Relaxed structures: Fm-3m KCl(110) on F-43m ErNiSb(110)

1 cell of KCl(110) on 1 of ErNiSb(110), with [1-10] along [1-10]; the film is strained by +0.2% and +0.2% in the plane and +0.0% along its normal. The learned potential PET-MAD placed the film on the substrate, for up to three pairs of terminations. DFT then relaxed up to 6 Å on each side of the interface, with the rest of the substrate held and the rest of the film rigid, and the same atoms of each slab alone.

The interface (9 Cl, 10 Er, 9 K, 10 Ni and 10 Sb atoms), relaxed in r2SCAN+rVV10:
48
Lattice="4.4206 0 0 0 6.2516 0 0 0 53.76" pbc="T T F"
Sb 2.21 0.061 6.811
Er 2.207 3.178 6.867
Ni 4.417 1.495 7.063
Er 0 0.001 9.137
Sb 4.418 3.139 9.113
Ni 2.21 4.662 9.132
Sb 2.21 0 11.377
Ni 0 1.563 11.377
Er 2.21 3.126 11.377
Er 0 0 13.587
Sb 0 3.126 13.587
Ni 2.21 4.689 13.587
Sb 2.21 0 15.797
Ni 0 1.563 15.797
Er 2.21 3.126 15.797
Er 0 0 18.008
Sb 0 3.126 18.008
Ni 2.21 4.689 18.008
Sb 2.21 0 20.218
Ni 0 1.563 20.218
Er 2.21 3.126 20.218
Sb 0.001 3.122 22.427
Ni 2.211 4.699 22.426
Er 0.001 6.249 22.435
Er 2.211 3.134 24.639
Sb 2.211 0.022 24.657
Ni 0.001 1.513 24.662
Ni 2.212 4.671 26.657
Er 0.001 0.019 26.88
Sb 0.002 3.14 26.876
Cl 2.214 6.085 28.961
K 2.213 2.932 29.445
K 0.006 6.101 31.391
Cl 0.005 2.981 31.622
Cl 2.217 6.117 33.639
K 2.216 2.991 33.753
Cl 0.006 2.994 35.909
K 0.006 6.12 35.909
K 2.216 2.994 38.115
Cl 2.216 6.12 38.115
Cl 0.006 2.994 40.321
K 0.006 6.12 40.321
K 2.216 2.994 42.526
Cl 2.216 6.12 42.526
Cl 0.005 2.997 44.758
K 0.011 6.123 44.766
K 2.212 2.993 46.837
Cl 2.224 6.118 46.89

The strained slab of Fm-3m KCl(110) alone (9 Cl and 9 K atoms), relaxed in r2SCAN+rVV10:
18
Lattice="4.4206 0 0 0 6.2516 0 0 0 30.72" pbc="T T F"
Cl 2.221 6.113 6.582
K 2.208 2.988 6.651
Cl 4.419 2.993 8.742
K 0.009 6.117 8.706
K 2.219 3.005 10.97
Cl 2.22 6.127 10.955
Cl 0.011 3.004 13.158
K 0.011 6.129 13.158
K 2.221 3.004 15.363
Cl 2.221 6.129 15.363
Cl 0.011 3.004 17.569
K 0.011 6.129 17.569
K 2.221 3.004 19.774
Cl 2.221 6.129 19.774
Cl 0.01 3.006 22.006
K 0.015 6.132 22.014
K 2.217 3.002 24.085
Cl 2.229 6.127 24.138
